Relaxed structures: Ag2RuBr6

In Ag2RuBr6, every Ag atom was replaced by Li, Na or Au. Each began in the structure of Ag2RuBr6, and the atoms and the lattice relaxed within its symmetry.

Ag2RuBr6 (R-3), spin-polarized, relaxed in r2SCAN+rVV10 (VASP):
{"group": "R-3", "cell": {"a": 6.841, "c": 17.364}, "sites": [["Ag", "6c", 0, 0, 0.3222], ["Br", "18f", 0.0172, 0.3055, 0.0832], ["Ru", "3a", 0, 0, 0]]}

Ag2RuBr6 (R-3), spin-polarized, relaxed in rev-vdW-DF2 (VASP):
{"group": "R-3", "cell": {"a": 6.871, "c": 17.16}, "sites": [["Ag", "6c", 0, 0, 0.3251], ["Br", "18f", 0.0138, 0.7096, 0.084], ["Ru", "3a", 0, 0, 0]]}

Ag2RuBr6 (R-3), spin-polarized, relaxed in optPBE-vdW (VASP):
{"group": "R-3", "cell": {"a": 6.989, "c": 17.699}, "sites": [["Ag", "6c", 0, 0, 0.3251], ["Br", "18f", 0.0133, 0.7118, 0.0825], ["Ru", "3a", 0, 0, 0]]}

Ag2RuBr6 (R-3), spin-polarized, relaxed in LDA (SIESTA) (doubtful):
{"group": "R-3", "cell": {"a": 6.705, "c": 16.43}, "sites": [["Ag", "6c", 0, 0, 0.3252], ["Br", "18f", 0.0143, 0.7066, 0.0861], ["Ru", "3a", 0, 0, 0]]}

Li2RuBr6 (R-3), spin-polarized, relaxed in optPBE-vdW (VASP):
{"group": "R-3", "cell": {"a": 6.604, "c": 18.368}, "sites": [["Br", "18f", 0.0047, 0.6908, 0.0798], ["Li", "6c", 0, 0, 0.3308], ["Ru", "3a", 0, 0, 0]]}

Na2RuBr6 (R-3), spin-polarized, relaxed in rev-vdW-DF2 (VASP):
{"group": "R-3", "cell": {"a": 7.032, "c": 17.27}, "sites": [["Br", "18f", 0.0248, 0.6232, 0.7514], ["Na", "6c", 0, 0, 0.3071], ["Ru", "3a", 0, 0, 0]]}

Na2RuBr6 (R-3), spin-polarized, relaxed in optPBE-vdW (VASP):
{"group": "R-3", "cell": {"a": 7.099, "c": 17.785}, "sites": [["Br", "18f", 0.0272, 0.6293, 0.7498], ["Na", "6c", 0, 0, 0.3112], ["Ru", "3a", 0, 0, 0]]}

Au2RuBr6 (R-3), unstable to distortion according to a learned potential, relaxed in rev-vdW-DF2 (VASP):
{"group": "R-3", "cell": {"a": 6.896, "c": 16.704}, "sites": [["Au", "6c", 0, 0, 0.3292], ["Br", "18f", 0.0086, 0.7056, 0.0842], ["Ru", "3a", 0, 0, 0]]}

Au2RuBr6 (R-3), unstable to distortion according to a learned potential, relaxed in optPBE-vdW (VASP):
{"group": "R-3", "cell": {"a": 6.992, "c": 17.292}, "sites": [["Au", "6c", 0, 0, 0.3304], ["Br", "18f", 0.0073, 0.7066, 0.0825], ["Ru", "3a", 0, 0, 0]]}

Au2RuBr6 (R-3), unstable to distortion according to a learned potential, relaxed in LDA (SIESTA):
{"group": "R-3", "cell": {"a": 6.773, "c": 16.064}, "sites": [["Au", "6c", 0, 0, 0.3277], ["Br", "18f", 0.0107, 0.7058, 0.0863], ["Ru", "3a", 0, 0, 0]]}

Na2RuBr6 (R-3), held on the lattice of Ag2RuBr6, spin-polarized, relaxed in r2SCAN+rVV10 (VASP):
{"group": "R-3", "cell": {"a": 6.843, "c": 17.368}, "sites": [["Br", "18f", 0.0204, 0.624, 0.7514], ["Na", "6c", 0, 0, 0.3097], ["Ru", "3a", 0, 0, 0]]}

Na2RuBr6 (R-3), held on the lattice of Ag2RuBr6, spin-polarized, relaxed in rev-vdW-DF2 (VASP):
{"group": "R-3", "cell": {"a": 6.87, "c": 17.183}, "sites": [["Br", "18f", 0.0187, 0.6188, 0.7524], ["Na", "6c", 0, 0, 0.3051], ["Ru", "3a", 0, 0, 0]]}

Na2RuBr6 (R-3), held on the lattice of Ag2RuBr6, spin-polarized, relaxed in optPBE-vdW (VASP):
{"group": "R-3", "cell": {"a": 6.989, "c": 17.707}, "sites": [["Br", "18f", 0.0233, 0.3967, 0.7507], ["Na", "6c", 0, 0, 0.3101], ["Ru", "3a", 0, 0, 0]]}
